Relaxed structures: Fm-3m MgO(100) on P63/mmc BaAgP(10-10)

9 cells of MgO(100) on 2 of BaAgP(10-10), with [01-1] along [0001]; the film is strained by +1.0% and −0.1% in the plane and +0.0% along its normal. The learned potential PET-MAD placed the film on the substrate, for up to three pairs of terminations. DFT then relaxed up to 6 Å on each side of the interface, with the rest of the substrate held and the rest of the film rigid, and the same atoms of each slab alone.

The interface (24 Ag, 24 Ba, 81 Mg, 81 O and 24 P atoms), relaxed in r2SCAN+rVV10:
234
Lattice="0 8.8647 0 -8.9675 0 0 0 0 56" pbc="T T F"
Ag -6.724 6.646 6.507
Ag -2.241 6.646 6.507
P -8.966 6.645 7.472
P -4.482 6.645 7.472
Ba -6.721 0.033 8.787
Ba -2.237 0.033 8.787
Ba -6.726 4.402 8.788
Ba -2.243 4.402 8.788
P -4.483 2.22 10.012
P 0 2.22 10.012
Ag -4.485 6.648 10.046
Ag -0.002 6.648 10.046
P -6.727 6.653 11.315
P -2.243 6.653 11.315
Ag -6.721 2.215 11.363
Ag -2.237 2.215 11.363
Ba -4.484 0 12.641
Ba 0 0 12.641
Ba -4.484 4.432 12.641
Ba 0 4.432 12.641
P -6.726 2.216 13.936
P -2.242 2.216 13.936
Ag -6.726 6.649 13.936
Ag -2.242 6.649 13.936
Ag -4.484 2.216 15.23
Ag 0 2.216 15.23
P -4.484 6.649 15.23
P 0 6.649 15.23
Ba -6.726 0 16.524
Ba -2.242 0 16.524
Ba -6.726 4.432 16.524
Ba -2.242 4.432 16.524
P -4.484 2.216 17.819
P 0 2.216 17.819
Ag -4.484 6.649 17.819
Ag 0 6.649 17.819
Ag -6.726 2.216 19.113
Ag -2.242 2.216 19.113
P -6.726 6.649 19.113
P -2.242 6.649 19.113
Ba -4.484 0 20.407
Ba 0 0 20.407
Ba -4.484 4.432 20.407
Ba 0 4.432 20.407
P -6.726 2.216 21.702
P -2.242 2.216 21.702
Ag -6.726 6.649 21.702
Ag -2.242 6.649 21.702
Ag -4.484 2.216 22.996
Ag 0 2.216 22.996
P -4.484 6.649 22.996
P 0 6.649 22.996
Ba -6.726 0 24.291
Ba -2.242 0 24.291
Ba -6.726 4.432 24.291
Ba -2.242 4.432 24.291
P -8.958 2.217 25.602
P -4.492 2.217 25.602
Ag -4.483 6.651 25.571
Ag 0 6.651 25.571
Ag -2.241 2.217 26.836
Ag -6.725 2.217 26.902
P -6.725 6.652 26.903
P -2.241 6.652 26.905
Ba -8.965 4.479 28.143
Ba -4.485 4.479 28.143
Ba -8.965 8.825 28.149
Ba -4.484 8.825 28.149
P -2.24 2.219 29.368
P -6.724 2.221 29.461
Ag -4.459 2.226 30.415
Ag -0.021 2.226 30.415
Mg -2.235 0.753 32.711
Mg -2.235 3.725 32.714
O -3.736 5.197 32.726
O -0.733 5.197 32.725
O -3.737 8.146 32.725
O -0.733 8.146 32.725
Mg -8.175 0.75 32.801
Mg -5.262 0.75 32.802
O -3.745 2.239 32.76
O -0.725 2.239 32.76
Mg -8.176 3.727 32.801
Mg -5.261 3.727 32.802
O -6.718 5.207 32.769
Mg -8.209 6.671 32.8
Mg -5.228 6.671 32.8
Mg -2.235 6.671 32.776
O -6.718 8.135 32.77
O -6.718 2.239 32.871
O -2.235 0.762 34.849
O -2.235 3.716 34.849
O -8.22 0.752 34.885
O -5.217 0.752 34.885
Mg -6.718 2.239 34.894
Mg -3.727 2.239 34.862
Mg -0.742 2.239 34.861
O -8.22 3.726 34.885
O -5.217 3.727 34.885
Mg -6.718 5.197 34.88
Mg -3.725 5.189 34.858
Mg -0.745 5.189 34.857
O -8.219 6.671 34.876
O -5.218 6.671 34.876
O -2.235 6.671 34.858
Mg -6.718 8.145 34.88
Mg -3.724 8.154 34.857
Mg -0.745 8.154 34.857
Mg -8.217 0.759 36.967
Mg -5.22 0.759 36.967
Mg -2.235 0.761 36.961
O -6.718 2.239 36.971
O -3.726 2.239 36.964
O -0.743 2.239 36.964
Mg -8.217 3.719 36.967
Mg -5.22 3.719 36.967
Mg -2.235 3.717 36.961
O -6.718 5.197 36.97
O -3.725 5.195 36.965
O -0.744 5.195 36.965
Mg -8.218 6.672 36.966
Mg -5.219 6.672 36.966
Mg -2.235 6.672 36.963
O -6.718 8.147 36.97
O -3.725 8.148 36.965
O -0.744 8.148 36.965
O -8.213 0.762 39.061
O -5.224 0.762 39.061
O -2.235 0.762 39.061
Mg -6.718 2.24 39.061
Mg -3.729 2.24 39.061
Mg -0.74 2.24 39.061
O -8.213 3.717 39.061
O -5.224 3.717 39.061
O -2.235 3.717 39.061
Mg -6.718 5.194 39.061
Mg -3.729 5.194 39.061
Mg -0.74 5.194 39.061
O -8.213 6.672 39.061
O -5.224 6.672 39.061
O -2.235 6.672 39.061
Mg -6.718 8.149 39.061
Mg -3.729 8.149 39.061
Mg -0.74 8.149 39.061
Mg -8.213 0.762 41.154
Mg -5.224 0.762 41.154
Mg -2.235 0.762 41.154
O -6.718 2.24 41.154
O -3.729 2.24 41.154
O -0.74 2.24 41.154
Mg -8.213 3.717 41.154
Mg -5.224 3.717 41.154
Mg -2.235 3.717 41.154
O -6.718 5.194 41.154
O -3.729 5.194 41.154
O -0.74 5.194 41.154
Mg -8.213 6.672 41.154
Mg -5.224 6.672 41.154
Mg -2.235 6.672 41.154
O -6.718 8.149 41.154
O -3.729 8.149 41.154
O -0.74 8.149 41.154
O -8.213 0.762 43.246
O -5.224 0.762 43.246
O -2.235 0.762 43.246
Mg -6.718 2.24 43.246
Mg -3.729 2.24 43.246
Mg -0.74 2.24 43.246
O -8.213 3.717 43.246
O -5.224 3.717 43.246
O -2.235 3.717 43.246
Mg -6.718 5.194 43.246
Mg -3.729 5.194 43.246
Mg -0.74 5.194 43.246
O -8.213 6.672 43.246
O -5.224 6.672 43.246
O -2.235 6.672 43.246
Mg -6.718 8.149 43.246
Mg -3.729 8.149 43.246
Mg -0.74 8.149 43.246
Mg -8.215 0.762 45.34
Mg -5.226 0.762 45.34
Mg -2.237 0.762 45.34
O -6.72 2.239 45.323
O -3.731 2.239 45.323
O -0.742 2.239 45.323
Mg -8.215 3.716 45.34
Mg -5.226 3.716 45.34
Mg -2.237 3.716 45.34
O -6.72 5.194 45.323
O -3.731 5.194 45.323
O -0.742 5.194 45.323
Mg -8.215 6.671 45.34
Mg -5.226 6.671 45.34
Mg -2.237 6.671 45.34
O -6.72 8.149 45.323
O -3.731 8.149 45.323
O -0.742 8.149 45.323
O -8.216 0.761 47.412
O -5.226 0.761 47.412
O -2.237 0.761 47.412
Mg -6.721 2.239 47.431
Mg -3.732 2.239 47.431
Mg -0.742 2.239 47.431
O -8.216 3.716 47.412
O -5.226 3.716 47.412
O -2.237 3.716 47.412
Mg -6.721 5.194 47.431
Mg -3.732 5.194 47.431
Mg -0.742 5.194 47.431
O -8.216 6.671 47.412
O -5.226 6.671 47.412
O -2.237 6.671 47.412
Mg -6.721 8.149 47.431
Mg -3.732 8.149 47.431
Mg -0.742 8.149 47.431
Mg -8.216 0.762 49.514
Mg -5.226 0.762 49.514
Mg -2.237 0.762 49.514
O -6.72 2.239 49.531
O -3.731 2.239 49.531
O -0.742 2.239 49.531
Mg -8.216 3.717 49.514
Mg -5.226 3.717 49.514
Mg -2.237 3.717 49.514
O -6.72 5.194 49.531
O -3.731 5.194 49.531
O -0.742 5.194 49.531
Mg -8.216 6.672 49.514
Mg -5.226 6.672 49.514
Mg -2.237 6.672 49.514
O -6.72 8.149 49.531
O -3.731 8.149 49.531
O -0.742 8.149 49.531

The strained slab of Fm-3m MgO(100) alone (81 Mg and 81 O atoms), relaxed in r2SCAN+rVV10:
162
Lattice="0 8.8647 0 -8.9675 0 0 0 0 30.24" pbc="T T F"
O -6.716 2.244 6.717
O -3.727 2.244 6.717
O -0.738 2.244 6.717
O -6.716 5.199 6.717
O -3.727 5.199 6.718
O -0.738 5.199 6.718
O -6.716 8.154 6.717
O -3.727 8.154 6.718
O -0.738 8.154 6.718
Mg -8.21 0.766 6.759
Mg -5.221 0.766 6.759
Mg -2.232 0.766 6.759
Mg -8.21 3.721 6.759
Mg -5.221 3.721 6.759
Mg -2.232 3.721 6.759
Mg -8.21 6.676 6.759
Mg -5.221 6.676 6.759
Mg -2.232 6.676 6.759
O -8.21 0.766 8.84
O -5.221 0.766 8.84
O -2.232 0.766 8.84
Mg -6.716 2.244 8.833
Mg -3.727 2.244 8.833
Mg -0.737 2.244 8.833
O -8.21 3.721 8.84
O -5.221 3.721 8.84
O -2.232 3.721 8.84
Mg -6.716 5.199 8.833
Mg -3.727 5.199 8.833
Mg -0.738 5.199 8.833
O -8.21 6.676 8.84
O -5.221 6.676 8.84
O -2.232 6.676 8.84
Mg -6.716 8.154 8.833
Mg -3.727 8.154 8.833
Mg -0.738 8.154 8.833
Mg -8.21 0.766 10.933
Mg -5.221 0.766 10.933
Mg -2.232 0.766 10.933
O -6.716 2.244 10.932
O -3.727 2.244 10.932
O -0.737 2.244 10.932
Mg -8.21 3.721 10.933
Mg -5.221 3.721 10.933
Mg -2.232 3.721 10.933
O -6.716 5.199 10.932
O -3.727 5.199 10.932
O -0.737 5.199 10.932
Mg -8.21 6.676 10.933
Mg -5.221 6.676 10.933
Mg -2.232 6.676 10.933
O -6.716 8.154 10.932
O -3.727 8.154 10.932
O -0.737 8.154 10.932
O -8.21 0.766 13.028
O -5.221 0.766 13.028
O -2.232 0.766 13.028
Mg -6.715 2.244 13.028
Mg -3.726 2.244 13.028
Mg -0.737 2.244 13.028
O -8.21 3.721 13.028
O -5.221 3.721 13.028
O -2.232 3.721 13.028
Mg -6.715 5.199 13.028
Mg -3.726 5.199 13.028
Mg -0.737 5.199 13.028
O -8.21 6.676 13.028
O -5.221 6.676 13.028
O -2.232 6.676 13.028
Mg -6.715 8.154 13.028
Mg -3.726 8.154 13.028
Mg -0.737 8.154 13.028
Mg -8.21 0.766 15.12
Mg -5.221 0.766 15.12
Mg -2.232 0.766 15.12
O -6.715 2.244 15.12
O -3.726 2.244 15.12
O -0.737 2.244 15.12
Mg -8.21 3.721 15.12
Mg -5.221 3.721 15.12
Mg -2.232 3.721 15.12
O -6.715 5.199 15.12
O -3.726 5.199 15.12
O -0.737 5.199 15.12
Mg -8.21 6.676 15.12
Mg -5.221 6.676 15.12
Mg -2.232 6.676 15.12
O -6.715 8.154 15.12
O -3.726 8.154 15.12
O -0.737 8.154 15.12
O -8.21 0.766 17.212
O -5.221 0.766 17.212
O -2.232 0.766 17.212
Mg -6.715 2.244 17.212
Mg -3.726 2.244 17.212
Mg -0.737 2.244 17.212
O -8.21 3.721 17.212
O -5.221 3.721 17.212
O -2.232 3.721 17.212
Mg -6.715 5.199 17.212
Mg -3.726 5.199 17.212
Mg -0.737 5.199 17.212
O -8.21 6.676 17.212
O -5.221 6.676 17.212
O -2.232 6.676 17.212
Mg -6.715 8.154 17.212
Mg -3.726 8.154 17.212
Mg -0.737 8.154 17.212
Mg -8.212 0.766 19.307
Mg -5.223 0.766 19.307
Mg -2.234 0.766 19.307
O -6.717 2.243 19.29
O -3.728 2.243 19.29
O -0.739 2.243 19.29
Mg -8.212 3.721 19.307
Mg -5.223 3.721 19.307
Mg -2.234 3.721 19.307
O -6.717 5.198 19.29
O -3.728 5.198 19.29
O -0.739 5.198 19.29
Mg -8.212 6.676 19.307
Mg -5.223 6.676 19.307
Mg -2.234 6.676 19.307
O -6.717 8.153 19.29
O -3.728 8.153 19.29
O -0.739 8.153 19.29
O -8.213 0.766 21.379
O -5.224 0.766 21.379
O -2.235 0.766 21.379
Mg -6.718 2.244 21.397
Mg -3.729 2.244 21.397
Mg -0.74 2.244 21.397
O -8.213 3.721 21.379
O -5.224 3.721 21.379
O -2.235 3.721 21.379
Mg -6.718 5.199 21.397
Mg -3.729 5.199 21.397
Mg -0.74 5.199 21.397
O -8.213 6.676 21.379
O -5.224 6.676 21.379
O -2.235 6.676 21.379
Mg -6.718 8.154 21.397
Mg -3.729 8.154 21.397
Mg -0.74 8.154 21.397
Mg -8.213 0.766 23.48
Mg -5.223 0.766 23.48
Mg -2.234 0.766 23.48
O -6.717 2.244 23.498
O -3.728 2.244 23.498
O -0.739 2.244 23.498
Mg -8.213 3.721 23.48
Mg -5.223 3.721 23.48
Mg -2.234 3.721 23.48
O -6.717 5.199 23.498
O -3.728 5.199 23.498
O -0.739 5.199 23.498
Mg -8.213 6.676 23.48
Mg -5.223 6.676 23.48
Mg -2.234 6.676 23.48
O -6.717 8.153 23.498
O -3.728 8.153 23.498
O -0.739 8.153 23.498
